Relaxed structures: Fm-3m KI(100) on P2/c InTaO4(010)

1 cell of KI(100) on 1 of InTaO4(010), with [01-1] along [100]; the film is strained by +4.3% and −2.7% in the plane and +0.1% along its normal. The learned potential PET-MAD placed the film on the substrate, for up to three pairs of terminations. DFT then relaxed up to 6 Å on each side of the interface, with the rest of the substrate held and the rest of the film rigid, and the same atoms of each slab alone.

The interface (6 I, 8 In, 6 K, 32 O and 8 Ta atoms), relaxed in r2SCAN+rVV10:
60
Lattice="4.8373 0 0 0.1197 5.1607 0 0 0 56" pbc="T T F"
O 3.59 0.309 7.118
O 1.304 2.278 7.119
In 4.924 3.875 7.656
Ta 2.445 1.293 8.237
O 3.54 2.853 8.756
O 1.474 4.894 8.756
O 3.467 0.305 9.905
O 1.427 2.276 9.903
Ta 2.508 3.87 10.351
In 0.03 1.29 11.157
O 3.744 3.086 11.531
O 1.271 4.654 11.53
O 3.685 0.511 12.885
O 1.212 2.07 12.885
In 0.09 3.87 13.226
Ta 2.449 1.29 14.086
O 3.526 2.906 14.498
O 1.491 4.835 14.498
O 3.466 0.326 15.678
O 1.431 2.255 15.678
Ta 2.508 3.87 16.091
In 0.03 1.29 16.95
O 3.745 3.091 17.291
O 1.272 4.65 17.291
O 3.685 0.511 18.667
O 1.212 2.07 18.667
In 0.09 3.87 19.008
Ta 2.449 1.29 19.867
O 3.526 2.906 20.28
O 1.491 4.835 20.28
O 3.466 0.326 21.46
O 1.431 2.255 21.46
Ta 2.508 3.87 21.872
In 0.03 1.29 22.732
O 3.745 3.091 23.073
O 1.272 4.65 23.073
O 3.684 0.509 24.443
O 1.216 2.068 24.443
In 0.091 3.869 24.786
Ta 2.45 1.288 25.637
O 3.522 2.898 26.043
O 1.498 4.839 26.043
O 3.501 0.311 27.242
O 1.4 2.265 27.242
Ta 2.511 3.868 27.66
In 0.033 1.288 28.479
O 3.633 2.969 28.856
O 1.389 4.767 28.856
K 2.514 3.869 31.201
I 0.036 1.29 31.484
I 2.523 3.869 34.837
K 0.045 1.289 34.92
I 0.049 1.288 38.371
K 2.527 3.868 38.371
K 0.049 1.288 41.879
I 2.527 3.868 41.879
I 0.053 1.296 45.364
K 2.537 3.878 45.389
K 0.055 1.297 48.829
I 2.53 3.879 48.893

The strained slab of Fm-3m KI(100) alone (6 I and 6 K atoms), relaxed in r2SCAN+rVV10:
12
Lattice="4.8373 0 0 0.1197 5.1607 0 0 0 30.72" pbc="T T F"
I 0.055 1.299 6.592
K 2.536 3.877 6.656
K 0.055 1.292 10.097
I 2.532 3.874 10.121
I 0.052 1.287 13.605
K 2.53 3.867 13.605
K 0.052 1.287 17.114
I 2.53 3.867 17.114
I 0.056 1.295 20.599
K 2.54 3.877 20.623
K 0.057 1.296 24.064
I 2.533 3.878 24.128
